Relaxed structures: Fm-3m RbBr(100) on P63/mmc K3As(0001)

6 cells of RbBr(100) on 5 of K3As(0001), with [01-1] along [1-100]; the film is strained by +2.8% and −1.1% in the plane and +0.1% along its normal. The learned potential PET-MAD placed the film on the substrate, for up to three pairs of terminations. DFT then relaxed up to 6 Å on each side of the interface, with the rest of the substrate held and the rest of the film rigid, and the same atoms of each slab alone.

The interface (25 As, 36 Br, 75 K and 36 Rb atoms), relaxed in r2SCAN+rVV10:
172
Lattice="0 9.9675 0 -14.3869 -4.9838 0 0 0 57.6" pbc="T T F"
K -14.38 -1.656 6.909
K -8.626 -1.656 6.909
K -11.503 3.327 6.909
K -5.748 3.327 6.909
K -2.871 8.311 6.909
K -14.381 -4.983 8.667
As -11.516 -3.329 8.662
K -11.503 0.001 8.667
K -5.749 0.001 8.667
As -8.638 1.655 8.662
As -2.884 1.655 8.662
K -8.626 4.985 8.667
K -2.871 4.985 8.667
As -5.761 6.639 8.662
As -0.006 6.639 8.662
K -8.633 -1.662 10.407
K -11.511 3.322 10.407
K -5.756 3.322 10.407
K -0.001 3.322 10.407
K -2.879 8.306 10.407
K -11.509 -3.322 12.091
K -8.632 1.661 12.091
K -2.877 1.661 12.091
K -5.755 6.645 12.091
K 0 6.645 12.091
As -8.632 -1.661 13.8
K -11.509 0 13.8
K -5.755 0 13.8
K 0 0 13.8
As -11.509 3.323 13.8
As -5.755 3.323 13.8
As 0 3.322 13.8
K -8.632 4.984 13.8
K -2.877 4.984 13.8
As -2.877 8.306 13.8
K -11.509 -3.322 15.509
K -8.632 1.661 15.509
K -2.877 1.661 15.509
K -5.755 6.645 15.509
K 0 6.645 15.509
K -8.632 -1.661 17.176
K -11.509 3.323 17.176
K -5.755 3.323 17.176
K 0 3.322 17.176
K -2.877 8.306 17.176
As -11.509 -3.322 18.885
K -11.509 0 18.885
K -5.755 0 18.885
K 0 0 18.885
As -8.632 1.661 18.885
As -2.877 1.661 18.885
K -8.632 4.984 18.885
K -2.877 4.984 18.885
As -5.755 6.645 18.885
As 0 6.645 18.885
K -8.632 -1.661 20.594
K -11.509 3.323 20.594
K -5.755 3.323 20.594
K 0 3.322 20.594
K -2.877 8.306 20.594
K -11.509 -3.322 22.261
K -8.632 1.661 22.261
K -2.877 1.661 22.261
K -5.755 6.645 22.261
K 0 6.645 22.261
As -8.632 -1.661 23.97
K -11.509 0 23.97
K -5.755 0 23.97
K 0 0 23.97
As -11.509 3.323 23.97
As -5.755 3.323 23.97
As 0 3.322 23.97
K -8.632 4.984 23.97
K -2.877 4.984 23.97
As -2.877 8.306 23.97
K -11.509 -3.322 25.679
K -8.632 1.661 25.679
K -2.877 1.661 25.679
K -5.755 6.645 25.679
K 0 6.645 25.679
K -8.619 -2.076 27.341
K -5.923 3.542 27.324
K -0.133 3.103 27.36
K -11.483 3.582 27.352
K -2.606 8.33 27.356
K -11.441 0.099 28.38
K -5.841 0.063 28.511
As -14.306 1.708 29.024
As -8.628 1.774 29.002
As -2.89 1.656 29.086
As -5.818 6.673 29.122
As -11.48 -3.243 29.15
K -2.817 5.038 29.259
K -0.015 -0.001 29.726
K -8.636 4.995 29.809
K -13.866 -1.224 30.594
K -8.776 -1.182 30.561
K -5.523 3.277 30.616
K -3.486 8.609 30.626
K -11.519 3.263 30.686
Rb -11.359 -3.418 33.244
Rb -1.88 1.563 33.309
Br -13.666 4.04 33.315
Br -9.017 4.023 33.283
Rb -6.472 6.534 33.264
Br -4.217 4.019 33.513
Rb -1.633 6.503 33.458
Rb -6.667 1.456 33.604
Br -13.772 -1.014 33.721
Br -8.947 -1.029 33.711
Br -4.139 -0.965 33.678
Rb -11.338 1.388 33.693
Br -11.348 -3.455 36.864
Br -6.579 1.545 36.946
Br -1.778 1.53 36.867
Rb -4.143 4.038 36.926
Rb -13.747 4.068 36.86
Rb -8.948 4.074 36.859
Br -6.534 6.508 36.864
Br -1.716 6.524 36.893
Rb -13.751 -0.997 37.028
Rb -8.941 -1.007 37.027
Rb -4.15 -0.97 37
Br -11.337 1.544 36.975
Rb -11.342 -3.447 40.352
Br -13.74 -0.955 40.352
Br -8.945 -0.955 40.352
Br -4.149 -0.956 40.352
Rb -11.342 1.536 40.352
Rb -6.547 1.536 40.352
Rb -1.751 1.536 40.352
Br -13.74 4.028 40.352
Br -8.945 4.028 40.352
Br -4.149 4.028 40.352
Rb -6.547 6.52 40.352
Rb -1.751 6.52 40.352
Br -11.342 -3.447 43.783
Rb -13.74 -0.955 43.783
Rb -8.945 -0.955 43.783
Rb -4.149 -0.956 43.783
Br -11.342 1.536 43.783
Br -6.547 1.536 43.783
Br -1.751 1.536 43.783
Rb -13.74 4.028 43.783
Rb -8.945 4.028 43.783
Rb -4.149 4.028 43.783
Br -6.547 6.52 43.783
Br -1.751 6.52 43.783
Rb -11.331 -3.438 47.223
Br -13.746 -0.956 47.216
Br -8.95 -0.956 47.216
Br -4.155 -0.956 47.216
Rb -11.331 1.545 47.223
Rb -6.535 1.545 47.223
Rb -1.74 1.545 47.223
Br -13.746 4.028 47.216
Br -8.95 4.028 47.216
Br -4.155 4.028 47.216
Rb -6.535 6.529 47.223
Rb -1.74 6.529 47.223
Br -11.344 -3.448 50.637
Rb -13.74 -0.955 50.637
Rb -8.945 -0.955 50.637
Rb -4.149 -0.955 50.637
Br -11.344 1.536 50.637
Br -6.548 1.536 50.637
Br -1.753 1.536 50.637
Rb -13.74 4.029 50.637
Rb -8.945 4.029 50.637
Rb -4.149 4.029 50.637
Br -6.548 6.519 50.637
Br -1.753 6.519 50.637

The strained slab of Fm-3m RbBr(100) alone (36 Br and 36 Rb atoms), relaxed in r2SCAN+rVV10:
72
Lattice="0 9.9675 0 -14.3869 -4.9838 0 0 0 30.24" pbc="T T F"
Br -13.726 4.041 6.549
Rb -11.337 -3.455 6.567
Br -13.731 -0.953 6.558
Br -8.941 -0.951 6.552
Br -4.136 -0.951 6.557
Rb -11.335 1.542 6.557
Rb -6.534 1.537 6.554
Rb -1.74 1.542 6.554
Br -8.935 4.03 6.559
Br -4.139 4.035 6.555
Rb -6.542 6.522 6.557
Rb -1.734 6.524 6.556
Br -11.33 -3.447 9.978
Rb -13.729 -0.96 9.963
Rb -8.931 -0.958 9.956
Rb -4.135 -0.962 9.962
Br -11.331 1.539 9.969
Br -6.531 1.53 9.971
Br -1.739 1.534 9.969
Rb -13.723 4.026 9.968
Rb -8.93 4.021 9.963
Rb -4.136 4.025 9.961
Br -6.536 6.519 9.971
Br -1.735 6.52 9.971
Rb -11.332 -3.456 13.405
Br -13.73 -0.964 13.405
Br -8.934 -0.964 13.405
Br -4.138 -0.964 13.405
Rb -11.332 1.528 13.405
Rb -6.536 1.528 13.405
Rb -1.74 1.528 13.405
Br -13.73 4.02 13.405
Br -8.934 4.02 13.405
Br -4.138 4.02 13.405
Rb -6.536 6.511 13.405
Rb -1.74 6.511 13.405
Br -11.332 -3.456 16.837
Rb -13.73 -0.964 16.837
Rb -8.934 -0.964 16.837
Rb -4.138 -0.964 16.837
Br -11.332 1.528 16.837
Br -6.536 1.528 16.837
Br -1.74 1.528 16.837
Rb -13.73 4.02 16.837
Rb -8.934 4.02 16.837
Rb -4.138 4.02 16.837
Br -6.536 6.511 16.837
Br -1.74 6.511 16.837
Rb -11.32 -3.447 20.277
Br -13.735 -0.964 20.269
Br -8.94 -0.964 20.269
Br -4.144 -0.964 20.269
Rb -11.32 1.537 20.277
Rb -6.525 1.537 20.277
Rb -1.729 1.537 20.277
Br -13.735 4.019 20.269
Br -8.94 4.019 20.269
Br -4.144 4.019 20.269
Rb -6.525 6.52 20.277
Rb -1.729 6.52 20.277
Br -11.333 -3.457 23.69
Rb -13.73 -0.964 23.691
Rb -8.934 -0.964 23.691
Rb -4.138 -0.964 23.691
Br -11.333 1.527 23.69
Br -6.538 1.527 23.69
Br -1.742 1.527 23.69
Rb -13.73 4.02 23.691
Rb -8.934 4.02 23.691
Rb -4.138 4.02 23.691
Br -6.538 6.511 23.69
Br -1.742 6.511 23.69
